Relaxed point defects in W3Ti2N5 (C2/m)

Each is one defect in a periodic cell, named by the atoms that it adds and removes. Nearby atoms may have rearranged, and its site needn't be the most stable one. Unless it was free, the lattice is the bulk crystal's, which may come from another functional.

O in place of one N atom (N39OTi16W24), relaxed in r2SCAN:
80
Lattice="7.4792 0 5.646 1.7708 8.3559 -5.5821 -1.7708 8.3559 5.5821" pbc="T T T"
N 2.745 8.366 -3.655
N 3.655 6.273 -1.892
N 3.651 10.447 -1.897
Ti 3.743 8.355 -1.756
W 1.79 6.262 -0.994
W 6.415 8.37 -0.964
W 1.785 10.447 -1.004
N 1.872 4.165 -0.891
N 1.873 8.355 -0.898
N 1.873 12.538 -0.898
O 0.003 2.091 0.001
N 4.625 4.179 0.035
N 0.003 6.261 0.001
N 4.631 8.359 0.031
N 0.003 10.447 0.001
N 0.003 14.633 0.001
N 2.736 2.091 0.925
N 2.754 6.263 0.928
N 2.761 10.447 0.923
N 2.754 14.631 0.928
W 2.841 4.168 1.03
W 2.843 8.355 1.015
N 7.385 8.372 0.957
W 2.843 12.538 1.015
W 7.466 6.275 1.06
W 7.406 10.447 1.142
Ti 0.855 2.091 1.826
Ti 5.513 4.182 1.822
Ti 0.886 6.266 1.789
Ti 5.518 8.341 1.818
Ti 0.891 10.447 1.785
Ti 5.518 12.552 1.818
Ti 0.886 14.627 1.789
N 0.974 4.172 1.927
N 0.986 8.355 1.919
N 0.986 12.539 1.919
N 5.601 6.265 1.958
N 5.583 10.447 1.969
W 3.743 2.091 2.824
W 3.743 6.26 2.824
W -0.873 8.366 2.788
W 3.743 10.447 2.824
W -0.874 12.527 2.788
W 3.743 14.634 2.824
W 8.359 8.366 2.86
W 8.359 12.528 2.86
N 6.512 4.172 3.722
N 1.884 6.265 3.69
N 6.5 8.355 3.73
N 1.902 10.447 3.68
N 6.499 12.539 3.73
Ti 6.63 2.091 3.822
Ti 1.973 4.182 3.826
Ti 1.968 8.341 3.83
Ti 1.968 12.552 3.83
Ti 6.599 6.265 3.859
Ti 6.595 10.447 3.863
Ti 6.599 14.628 3.859
W 0.079 10.447 4.506
W 4.644 4.168 4.619
W 0.019 6.275 4.587
W 4.643 8.355 4.634
W 4.642 12.539 4.634
N 4.749 2.091 4.723
N 4.731 6.263 4.72
N 0.101 8.372 4.692
N 4.724 10.447 4.725
N 4.731 14.63 4.72
N 2.861 4.179 5.613
N 2.854 8.359 5.617
N 5.614 4.165 6.539
N 5.613 8.355 6.547
N 5.612 12.538 6.547
W 5.696 6.262 6.642
W 1.071 8.37 6.612
W 5.7 10.447 6.652
Ti 3.742 8.355 7.404
N 3.83 6.272 7.54
N 3.834 10.447 7.545
N 4.741 8.366 9.304
